Relaxed point defects in NaLiZnO2 (C2/m)

Each is one defect in a periodic cell, named by the atoms that it adds and removes. Nearby atoms may have rearranged, and its site needn't be the most stable one. Unless it was free, the lattice is the bulk crystal's, which may come from another functional.

Zn in place of one Na atom (Li16Na15O32Zn17, charge +1), loosely relaxed in r2SCAN:
80
Lattice="4.7113 -6.4331 -6.238 -4.7113 -6.4331 6.238 -10.829 0 -0.1828" pbc="T T T"
Zn -4.371 -6.422 -5.64
O -2.317 -6.432 -5.385
Zn -2.722 -8.177 -4.49
Zn -2.719 -4.687 -4.478
Zn 2.561 -6.44 -4.418
O -4.601 -7.97 -3.994
O -4.613 -4.914 -4.032
Li -6.546 -4.85 -3.852
Li -6.539 -8.025 -3.844
Li -1.126 -6.435 -3.635
O 0.785 -6.435 -3.608
Li -5.03 -9.606 -2.878
O -7.011 -6.435 -2.858
Li -5.087 -6.431 -2.947
Li -5.025 -3.279 -2.883
O -6.974 -9.661 -2.803
O -6.972 -3.216 -2.802
Li 0.367 -8.059 -2.668
O -1.61 -8.04 -2.691
O -1.608 -4.828 -2.687
Li 0.369 -4.811 -2.666
Zn -8.757 -6.431 -2.021
Zn -8.733 -9.685 -1.948
Zn -3.345 -7.985 -1.861
Zn -8.73 -3.181 -1.944
Zn -3.319 -4.89 -1.827
O -4.06 -9.624 -1.137
O -9.419 -8.045 -1.134
O -4.223 -6.434 -1.15
O -9.421 -4.82 -1.131
O -4.06 -3.255 -1.138
O -9.379 -11.367 -1.003
Na -6.549 -8.01 -1.003
Na -6.542 -4.858 -0.998
Na -6.429 -1.59 -0.953
O -9.376 -1.497 -0.997
Na -6.432 -11.277 -0.948
Na -1.384 -9.67 -0.811
Na -0.962 -6.455 -0.822
Na -1.344 -3.194 -0.809
Na -9.791 -9.606 0.62
Na -9.787 -3.253 0.624
Na -9.514 -6.435 0.658
Na -4.161 -11.191 0.757
Na -4.411 -8.052 0.792
Na -4.414 -4.823 0.801
Na -4.16 -1.691 0.756
O -1.592 -11.229 0.942
O -6.583 -9.617 0.904
O -1.381 -8.05 0.936
O -6.723 -6.435 0.903
O -1.386 -4.829 0.928
O -6.585 -3.252 0.902
O -1.583 -1.647 0.945
Zn -7.434 -8.057 1.721
Zn -7.434 -4.813 1.722
Zn -2.091 -6.439 1.759
Zn -2.105 -9.593 1.877
Zn -2.102 -3.283 1.873
O -9.229 -8.071 2.458
Li -11.178 -8.039 2.484
Li -11.18 -4.837 2.48
O -9.231 -4.808 2.455
O -3.835 -6.435 2.646
Li -5.739 -9.615 2.699
O -3.843 -9.595 2.737
Li -5.798 -6.436 2.687
Li -5.742 -3.252 2.699
O -3.844 -3.274 2.731
O -11.648 -6.437 3.387
Li -9.756 -6.438 3.368
O -6.283 -8.029 3.615
Li -4.353 -8.003 3.634
Li -4.354 -4.864 3.635
O -6.286 -4.841 3.614
Zn -13.39 -6.434 4.156
Zn -8.093 -8.011 4.316
Zn -8.097 -4.869 4.315
O -8.921 -6.441 5.151
Na -5.739 -6.437 5.523

Zn in place of one Li atom (Li15Na16O32Zn17, charge +1), relaxed in r2SCAN:
80
Lattice="4.7113 -6.4331 -6.238 -4.7113 -6.4331 6.238 -10.829 0 -0.1828" pbc="T T T"
Na -4.923 -6.433 -5.646
O -2.062 -6.433 -5.327
Zn 2.587 -6.433 -4.497
Zn -2.742 -8.027 -4.441
Zn -2.745 -4.838 -4.439
Li -6.551 -8.082 -3.779
O -4.576 -8.042 -3.775
Li -6.55 -4.784 -3.781
O -4.579 -4.823 -3.779
Li -1.047 -6.433 -3.606
O 0.867 -6.433 -3.622
O -6.994 -9.659 -2.811
Li -5.061 -9.631 -2.773
O -6.959 -6.433 -2.773
O -6.994 -3.207 -2.812
Li -5.061 -3.237 -2.773
Li 0.395 -8.061 -2.724
O -1.527 -8.041 -2.673
Zn -4.986 -6.43 -2.719
O -1.528 -4.825 -2.672
Li 0.395 -4.805 -2.723
Zn -8.776 -9.694 -2.084
Zn -8.775 -3.172 -2.083
Zn -8.789 -6.432 -2.046
Zn -3.151 -8.154 -1.704
Zn -3.148 -4.713 -1.697
O -9.514 -11.264 -1.192
O -9.406 -8.061 -1.174
O -9.407 -4.805 -1.174
O -9.516 -1.603 -1.19
O -3.917 -6.434 -1.055
O -4.107 -9.646 -1.033
O -4.108 -3.219 -1.032
Na -6.607 -11.273 -0.933
Na -6.792 -8.115 -0.914
Na -6.795 -4.752 -0.915
Na -6.607 -1.594 -0.935
Na -0.888 -9.764 -0.805
Na -1.009 -6.435 -0.839
Na -0.888 -3.104 -0.805
Na -4.296 -11.25 0.745
Na -9.49 -9.635 0.659
Na -9.605 -6.432 0.675
Na -9.489 -3.232 0.661
Na -4.294 -1.616 0.745
Na -4.437 -8.021 0.759
Na -4.443 -4.848 0.758
O -1.424 -11.255 0.947
O -6.826 -9.651 0.911
O -1.364 -8.033 0.9
O -6.749 -6.432 0.891
O -1.363 -4.834 0.9
O -6.825 -3.215 0.91
O -1.421 -1.611 0.949
Zn -2.114 -9.608 1.738
Zn -2.113 -3.259 1.737
Zn -7.466 -8.022 1.792
Zn -2.094 -6.433 1.754
Zn -7.466 -4.843 1.793
Li -11.2 -8.043 2.489
O -9.256 -8.044 2.526
Li -11.201 -4.823 2.489
O -9.257 -4.821 2.526
Li -5.792 -9.646 2.631
O -3.873 -9.635 2.566
Li -5.792 -6.434 2.646
O -3.87 -6.433 2.554
Li -5.792 -3.221 2.631
O -3.872 -3.231 2.565
O -11.716 -6.433 3.43
Li -4.355 -8.025 3.492
Li -9.773 -6.433 3.456
Li -4.355 -4.841 3.492
O -6.287 -8.043 3.575
O -6.287 -4.823 3.575
Zn -13.498 -6.433 4.175
Zn -8.072 -8.041 4.364
Zn -8.072 -4.826 4.366
O -8.778 -6.434 5.204
Na -5.85 -6.433 5.391

Li in place of one Zn atom (Li33Na32O64Zn31, charge -1), relaxed in r2SCAN:
160
Lattice="-10.1258 4.8249 6.1466 0 -12.8663 0 1.4065 3.2166 12.6589" pbc="T T T"
O -1.369 -11.267 0.979
O -1.372 -8.044 0.962
O -1.38 -4.825 0.963
O -1.372 -1.6 0.978
Zn -2.06 -9.66 1.832
Zn -2.075 -6.437 1.813
Zn -2.057 -3.207 1.832
Zn -2.056 0 1.968
O -3.895 0.001 2.535
O -3.857 -9.644 2.579
O -3.86 -6.433 2.579
O -3.857 -3.22 2.576
Li -0.372 -11.266 2.725
Li -0.374 -8.041 2.696
Li -0.375 -4.826 2.693
Li -0.373 -1.598 2.722
Li -4.347 -8.042 3.526
Li -4.344 -4.822 3.522
Li -4.301 -1.556 3.536
Li -4.301 1.557 3.539
O -0.877 -9.632 3.645
O -0.868 -6.432 3.633
O -0.878 -3.232 3.641
O -0.881 0.001 3.638
Zn -2.687 -9.672 4.405
Zn -2.652 -6.428 4.4
Zn -2.685 -3.183 4.407
Li -2.712 0.002 4.374
O -3.344 -8.028 5.257
O -3.346 -4.829 5.257
O -3.354 -1.605 5.264
O -3.346 1.613 5.263
Na -5.867 -6.436 5.389
Na -5.812 -3.19 5.382
Na -0.7 -1.529 5.446
Na -5.733 -0.009 5.39
Na -0.717 1.54 5.448
Na -5.82 3.178 5.386
Na -0.5 -8.054 5.483
Na -0.499 -4.792 5.479
Na -9.032 -8.046 7
Na -8.989 -4.833 6.985
Na -8.964 -1.608 6.985
Na -3.42 0.009 6.973
Na -8.972 1.618 6.989
Na -3.543 -9.668 7.055
Na -3.562 -6.43 7.067
Na -3.543 -3.193 7.057
O -6.07 -8.04 7.197
O -6.077 -4.83 7.197
O -6.112 -1.615 7.192
O -6.102 1.612 7.193
O -0.647 -9.647 7.308
O -0.665 -6.431 7.299
O -0.655 -3.215 7.303
O -0.678 0.002 7.317
Zn -6.79 -3.228 8.046
Zn -6.788 0.003 8.036
Zn -6.786 3.225 8.048
Zn -6.786 -6.439 8.051
Zn -1.36 -8.04 8.15
Zn -1.364 -4.823 8.152
Zn -1.355 -1.618 8.169
Zn -1.35 1.623 8.17
O -8.558 -6.428 8.836
O -8.568 -3.22 8.831
O -8.568 0 8.826
O -8.56 3.214 8.835
Li -5.082 -8.043 8.93
O -3.148 -8.038 8.911
Li -5.083 -4.825 8.927
O -3.148 -4.825 8.918
Li -5.081 -1.604 8.905
O -3.145 -1.615 8.921
Li -5.081 1.602 8.91
O -3.145 1.61 8.914
Li 0.336 -6.431 9.034
Li 0.338 -3.222 9.035
Li 0.329 0.001 9.042
Li 0.338 -9.643 9.054
Li -9.07 -4.83 9.797
Li -9.065 -1.607 9.775
Li -3.649 -0.004 9.836
Li -9.072 1.613 9.79
Li -9.089 4.824 9.796
O -5.576 -6.434 9.87
Li -3.651 -6.431 9.861
O -5.576 -3.214 9.863
Li -3.651 -3.218 9.859
O -5.575 -0.004 9.859
O -5.576 3.212 9.863
Li -3.652 3.215 9.852
O -0.167 -8.036 9.98
O -0.165 -4.825 9.976
O -0.167 -1.612 9.978
O -0.168 1.61 9.985
Zn -7.365 -6.439 10.641
Zn -7.358 -3.21 10.636
Zn -7.356 0 10.63
Zn -7.362 3.212 10.641
Zn -1.962 -8.04 10.73
Zn -1.951 -4.821 10.744
Zn -1.954 -1.61 10.746
Zn -1.965 1.599 10.734
O -8.021 -4.817 11.505
O -8.05 -1.605 11.497
O -8.036 1.598 11.5
O -8.027 4.821 11.508
O -2.646 -6.432 11.589
O -2.654 -3.217 11.596
O -2.66 -0.003 11.589
O -2.655 3.215 11.574
Na -5.217 -4.835 11.729
Na -5.182 -1.605 11.717
Na -5.17 1.605 11.729
Na -5.195 4.81 11.736
Na 0.211 -6.446 11.825
Na 0.262 -3.21 11.816
Na 0.249 0.005 11.828
Na 0.163 3.212 11.87
Na -8.354 -6.431 13.276
Na -8.265 -3.221 13.31
Na -8.261 0.009 13.301
Na -8.332 3.214 13.276
Na -2.801 -8.08 13.417
Na -2.863 -4.843 13.403
Na -2.846 -1.589 13.406
Na -2.786 1.638 13.417
O -5.378 -6.435 13.535
O -5.397 -3.224 13.537
O -5.394 -0.001 13.531
O -5.414 3.219 13.518
Zn -6.09 -4.842 14.395
Zn -6.08 -1.608 14.392
Zn -6.089 1.615 14.386
Zn -6.102 4.826 14.383
O -7.866 -4.822 15.173
O -7.862 -1.608 15.167
O -7.87 1.607 15.162
Li -4.377 3.22 15.24
O -7.877 4.829 15.163
Li -4.371 -6.454 15.266
Li -4.386 -3.221 15.26
Li -4.37 0.019 15.259
Li -8.351 -3.216 16.121
Li -8.35 0.002 16.107
Li -8.356 3.218 16.095
Li -8.354 6.433 16.112
O -4.875 -4.831 16.208
O -4.871 -1.605 16.202
O -4.877 1.613 16.201
O -4.878 4.817 16.204
Zn -6.65 -4.833 17
Zn -6.644 -1.596 16.99
Zn -6.641 1.623 16.991
Zn -6.642 4.811 16.994
O -7.338 -3.211 17.841
O -7.359 0.009 17.835
O -7.393 3.215 17.835
O -7.358 6.424 17.84
